Relaxed structures: Pnma Ru2Si(001) on Pnma Ru4Si3(001)

1 cell of Ru2Si(001) on 1 of Ru4Si3(001), with [010] along [010]; the film is strained by +0.1% and −1.7% in the plane and +0.9% along its normal. The learned potential PET-MAD placed the film on the substrate, for up to three pairs of terminations. DFT then relaxed up to 6 Å on each side of the interface, with the rest of the substrate held and the rest of the film rigid, and the same atoms of each slab alone.

The interface (32 Ru and 20 Si atoms), relaxed in r2SCAN+rVV10:
52
Lattice="4.0071 0 0 0 5.1723 0 0 0 44.8" pbc="T T F"
Si 1.004 4.391 7.249
Ru 1 1.693 7.275
Si 3.003 0.82 8.233
Ru 3.006 3.535 8.322
Si 1.002 2.562 9.482
Ru 1.001 5.17 9.597
Ru 3.006 1.77 10.537
Si 3.007 4.485 10.844
Ru 1.003 3.389 11.74
Ru 1.002 0.796 12.208
Si 3.005 1.945 12.999
Ru 3.005 4.352 13.437
Ru 1.002 2.539 14.418
Si 1.002 5.148 14.475
Ru 3.005 0.896 15.737
Si 3.005 3.367 15.668
Si 1.002 1.805 16.822
Ru 1.002 4.276 16.753
Si 3.006 0.029 18.008
Ru 3.006 2.631 18.052
Ru 1.002 0.821 19.048
Si 1.002 3.238 19.439
Ru 3.006 4.375 20.264
Ru 3.006 1.788 20.723
Si 1.002 0.72 21.615
Ru 1.002 3.464 21.881
Si 3.006 2.597 22.947
Ru 3.006 0.03 22.951
Ru 1.003 1.74 24.055
Si 1.003 4.482 24.229
Ru 3.006 3.442 25.16
Ru 3.006 0.839 25.67
Si 1.002 1.968 26.491
Ru 1.003 4.399 26.764
Ru 3.006 2.648 27.745
Si 3.007 5.092 27.978
Ru 1.003 1.02 28.825
Ru 1.001 3.61 29.367
Si 3.005 2.473 30.208
Ru 3.007 0.047 30.476
Ru 1 1.785 31.435
Si 1.004 4.532 31.699
Ru 3.006 3.391 32.541
Ru 3.005 0.806 33.06
Si 1.003 1.919 33.944
Ru 1.001 4.361 34.251
Ru 3.006 2.61 35.124
Si 3.004 5.106 35.321
Ru 1.001 1.048 36.33
Ru 1.004 3.565 36.816
Si 3.003 2.004 37.502
Ru 3.006 4.72 37.608

The slab of Pnma Ru4Si3(001) alone (16 Ru and 12 Si atoms), relaxed in r2SCAN+rVV10:
28
Lattice="4.0071 0 0 0 5.1723 0 0 0 28.8" pbc="T T F"
Ru 1 1.693 6.59
Si 1.004 4.391 6.563
Si 3.003 0.82 7.548
Ru 3.006 3.535 7.636
Si 1.002 2.562 8.796
Ru 1.001 5.17 8.912
Ru 3.006 1.77 9.852
Si 3.007 4.485 10.158
Ru 1.003 3.389 11.055
Ru 1.002 0.796 11.522
Si 3.005 1.945 12.313
Ru 3.005 4.352 12.751
Ru 1.002 2.539 13.733
Si 1.002 5.148 13.789
Si 3.005 3.367 14.982
Ru 3.005 0.896 15.051
Si 1.002 1.805 16.136
Ru 1.002 4.276 16.067
Si 3.005 0.002 17.31
Ru 3.005 2.614 17.366
Ru 1.002 0.788 18.388
Si 1.002 3.154 18.911
Ru 3.006 4.361 19.584
Ru 3.005 1.771 20.026
Si 1.002 0.58 20.876
Ru 1.002 3.365 21.346
Ru 3.006 0.069 22.151
Si 3.006 2.594 22.277

The strained slab of Pnma Ru2Si(001) alone (16 Ru and 8 Si atoms), relaxed in r2SCAN+rVV10:
24
Lattice="4.0071 0 0 0 5.1723 0 0 0 26.88" pbc="T T F"
Ru 1.006 2.261 6.766
Si 1.005 4.942 6.863
Ru 3.009 3.499 7.63
Ru 3.009 0.804 8.033
Si 1.006 1.835 9.068
Ru 1.006 4.347 9.248
Ru 3.009 2.63 10.129
Si 3.01 5.088 10.425
Ru 1.006 0.971 11.332
Ru 1.004 3.561 11.851
Si 3.008 2.424 12.692
Ru 3.01 5.171 12.96
Ru 1.003 1.736 13.918
Si 1.007 4.483 14.183
Ru 3.009 3.342 15.025
Ru 3.008 0.758 15.543
Si 1.006 1.87 16.428
Ru 1.004 4.312 16.735
Ru 3.008 2.561 17.608
Si 3.007 5.057 17.805
Ru 1.004 1 18.814
Ru 1.007 3.516 19.3
Si 3.006 1.956 19.986
Ru 3.009 4.671 20.092

The interface (32 Ru and 20 Si atoms), relaxed in r2SCAN+rVV10:
52
Lattice="4.0071 0 0 0 5.1723 0 0 0 44.8" pbc="T T F"
Ru 3.009 2.197 7.293
Si 3.006 4.886 7.378
Ru 1.008 3.312 8.08
Ru 1.002 0.66 8.516
Si 3.007 1.732 9.57
Ru 3.007 4.321 9.801
Ru 1.002 2.518 10.718
Si 1.003 5.127 10.82
Si 3.005 3.367 12.004
Ru 3.005 0.896 12.073
Ru 1.002 4.276 13.089
Si 1.002 1.805 13.158
Si 3.005 0.025 14.351
Ru 3.005 2.633 14.408
Ru 1.002 0.82 15.389
Si 1.002 3.228 15.827
Ru 3.005 4.376 16.618
Ru 3.005 1.79 17.099
Si 1.002 0.65 17.888
Ru 1.002 3.412 18.315
Ru 3.006 0.048 19.311
Si 3.006 2.621 19.352
Si 1.002 4.396 20.538
Ru 1.002 1.704 20.601
Ru 3.006 3.494 21.641
Si 3.006 0.81 21.689
Si 1.002 2.546 22.869
Ru 1.002 5.138 22.917
Ru 3.006 1.755 23.933
Si 3.006 4.482 24.248
Ru 1.003 3.391 25.108
Ru 1.003 0.791 25.625
Si 3.006 1.886 26.459
Ru 3.006 4.33 26.734
Ru 1.002 2.59 27.7
Si 1.003 5.038 27.928
Ru 3.006 0.948 28.793
Ru 3.005 3.536 29.329
Si 1.001 2.399 30.17
Ru 1.004 5.145 30.438
Ru 3.004 1.711 31.396
Si 3.007 4.458 31.661
Ru 1.002 3.317 32.502
Ru 1.001 0.733 33.021
Si 3.006 1.845 33.906
Ru 3.004 4.286 34.212
Ru 1.002 2.536 35.086
Si 1 5.032 35.283
Ru 3.004 0.974 36.291
Ru 3.007 3.491 36.778
Si 0.999 1.93 37.464
Ru 1.002 4.646 37.57

The slab of Pnma Ru4Si3(001) alone (16 Ru and 12 Si atoms), relaxed in r2SCAN+rVV10:
28
Lattice="4.0071 0 0 0 5.1723 0 0 0 28.8" pbc="T T F"
Ru 3.009 2.197 6.674
Si 3.006 4.886 6.758
Ru 1.008 3.312 7.461
Ru 1.002 0.66 7.897
Si 3.007 1.732 8.951
Ru 3.007 4.321 9.181
Ru 1.002 2.518 10.099
Si 1.003 5.127 10.201
Si 3.005 3.367 11.385
Ru 3.005 0.896 11.454
Si 1.002 1.805 12.539
Ru 1.002 4.276 12.47
Si 3.005 0.025 13.732
Ru 3.005 2.633 13.788
Ru 1.002 0.82 14.77
Si 1.002 3.228 15.207
Ru 3.005 4.376 15.999
Ru 3.005 1.79 16.48
Si 1.002 0.713 17.316
Ru 1.002 3.465 17.639
Ru 3.005 0.028 18.718
Si 3.006 2.638 18.746
Ru 1.002 1.754 19.853
Si 1.002 4.411 19.878
Si 3.006 0.866 21.121
Ru 3.006 3.426 21.072
Ru 1.002 0.016 22.105
Si 1.002 2.56 22.138

The interface (32 Ru and 20 Si atoms), relaxed in r2SCAN+rVV10:
52
Lattice="4.0071 0 0 0 5.1723 0 0 0 44.8" pbc="T T F"
Si 1.004 2.55 7.187
Ru 1.006 5.031 7.286
Ru 3.008 1.786 8.107
Si 3.011 4.556 8.561
Ru 1.004 3.359 9.436
Ru 1.003 0.775 9.855
Si 3.009 1.975 10.562
Ru 3.006 4.358 11.065
Ru 1.002 2.539 12.055
Si 1.002 5.148 12.111
Si 3.005 3.367 13.304
Ru 3.005 0.896 13.373
Ru 1.002 4.276 14.389
Si 1.002 1.805 14.458
Si 3.005 0.025 15.651
Ru 3.005 2.633 15.708
Ru 1.002 0.82 16.689
Si 1.002 3.228 17.127
Ru 3.005 4.376 17.918
Ru 3.006 1.788 18.402
Si 1.003 0.676 19.215
Ru 1.003 3.427 19.596
Ru 3.006 0.034 20.604
Si 3.006 2.621 20.661
Si 1.003 4.379 21.82
Ru 1.003 1.737 21.88
Si 3.007 0.804 22.966
Ru 3.007 3.493 22.966
Ru 1.004 0.004 24.122
Si 1.004 2.714 24.248
Ru 3.007 1.711 25.175
Ru 3.007 4.275 25.734
Si 1.004 0.201 26.584
Ru 1.004 2.643 26.794
Ru 3.007 0.904 27.788
Si 3.008 3.336 28.019
Ru 1.004 4.426 28.877
Ru 1.003 1.85 29.409
Si 3.006 0.713 30.25
Ru 3.009 3.459 30.518
Ru 1.002 0.025 31.476
Si 1.005 2.772 31.741
Ru 3.007 1.631 32.582
Ru 3.007 4.219 33.101
Si 1.004 0.159 33.986
Ru 1.002 2.6 34.292
Ru 3.007 0.85 35.166
Si 3.005 3.346 35.363
Ru 1.002 4.461 36.371
Ru 1.005 1.805 36.858
Si 3.004 0.244 37.544
Ru 3.008 2.96 37.65

The slab of Pnma Ru4Si3(001) alone (16 Ru and 12 Si atoms), relaxed in r2SCAN+rVV10:
28
Lattice="4.0071 0 0 0 5.1723 0 0 0 28.8" pbc="T T F"
Si 1.004 2.55 6.556
Ru 1.006 5.031 6.655
Ru 3.008 1.786 7.476
Si 3.011 4.556 7.93
Ru 1.004 3.359 8.805
Ru 1.003 0.775 9.224
Si 3.009 1.975 9.931
Ru 3.006 4.358 10.434
Ru 1.002 2.539 11.423
Si 1.002 5.148 11.48
Ru 3.005 0.896 12.742
Si 3.005 3.367 12.673
Si 1.002 1.805 13.827
Ru 1.002 4.276 13.758
Si 3.005 0.025 15.02
Ru 3.005 2.633 15.077
Ru 1.002 0.82 16.058
Si 1.002 3.228 16.496
Ru 3.005 4.376 17.287
Ru 3.005 1.794 17.748
Si 1.002 0.701 18.649
Ru 1.002 3.417 18.973
Ru 3.005 0.045 19.946
Si 3.006 2.645 20.004
Ru 1.002 1.697 21.259
Si 1.002 4.376 21.265
Ru 3.005 3.486 22.232
Si 3.006 0.846 22.272
